Relaxed point defects in Y5Si4 (P21/c)

Each is one defect in a periodic cell, named by the atoms that it adds and removes. Nearby atoms may have rearranged, and its site needn't be the most stable one. Unless it was free, the lattice is the bulk crystal's, which may come from another functional.

One Si vacancy (Si31Y40, net moment 4.3 μB), relaxed in r2SCAN:
71
Lattice="-14.6744 0 0.0143 -14.1063 7.6781 -7.501 -14.1063 -7.6781 -7.501" pbc="T T T"
Si -35.029 0.201 -13.902
Y -31.929 -0.016 -13.657
Si -28.941 0.306 -13.388
Si -39.306 0.959 -13.413
Y -33.949 2.478 -12.538
Y -30.133 2.638 -12.304
Si -24.777 -0.864 -11.614
Y -34.34 -1.407 -11.415
Y -26.965 1.314 -11.311
Y -29.995 -1.347 -11.15
Y -22.641 1.385 -11.076
Si -32.188 0.875 -10.872
Si -20.633 -4.044 -10.178
Y -26.851 -2.608 -10.207
Si -20.62 3.637 -10.17
Y -32.227 -3.8 -9.921
Y -23.057 -2.505 -9.931
Y -32.223 3.877 -9.92
Si -24.937 -4.86 -9.673
Si -24.923 2.842 -9.682
Si -29.253 3.628 -9.718
Si -29.266 -4.05 -9.596
Si -17.696 -0.958 -9.095
Si -28.014 -0.239 -9.073
Y -19.575 -6.292 -8.771
Y -25.058 0.015 -8.813
Y -19.567 1.373 -8.796
Si -21.978 -0.22 -8.57
Y -30.446 -6.393 -8.495
Y -30.421 1.275 -8.513
Si -25.079 4.657 -7.879
Si -25.116 -3.048 -7.835
Y -19.937 -2.418 -7.674
Y -19.94 5.251 -7.666
Y -27.254 -5.297 -7.58
Y -27.253 2.46 -7.601
Y -15.723 -2.374 -7.482
Y -15.595 5.218 -7.409
Y -22.948 -5.28 -7.317
Y -22.956 2.41 -7.316
Si -17.827 -4.652 -7.119
Si -17.801 3.002 -7.12
Y -12.478 -1.32 -6.508
Y -12.445 6.402 -6.455
Si -20.919 0.204 -6.415
Y -23.326 -1.391 -6.196
Y -17.849 -0.016 -6.161
Y -23.326 6.282 -6.198
Si -14.883 0.145 -5.86
Si -25.233 0.935 -5.922
Si -13.619 4.045 -5.356
Si -17.973 -2.838 -5.308
Si -17.956 4.826 -5.314
Y -10.574 -3.914 -5.063
Y -10.675 3.776 -5.073
Y -19.85 2.48 -5.04
Si -22.256 -3.648 -4.806
Y -16.031 2.574 -4.755
Si -22.277 4.022 -4.803
Si -10.718 -0.899 -4.146
Y -20.24 -1.398 -3.895
Y -12.885 1.323 -3.853
Y -15.979 -1.3 -3.559
Y -8.566 1.377 -3.58
Si -18.124 0.856 -3.343
Y -12.743 -2.58 -2.75
Y -8.936 -2.485 -2.454
Si -13.913 -0.247 -1.566
Si -3.59 -0.97 -1.542
Y -10.957 -0.006 -1.319
Si -7.864 -0.221 -1.074
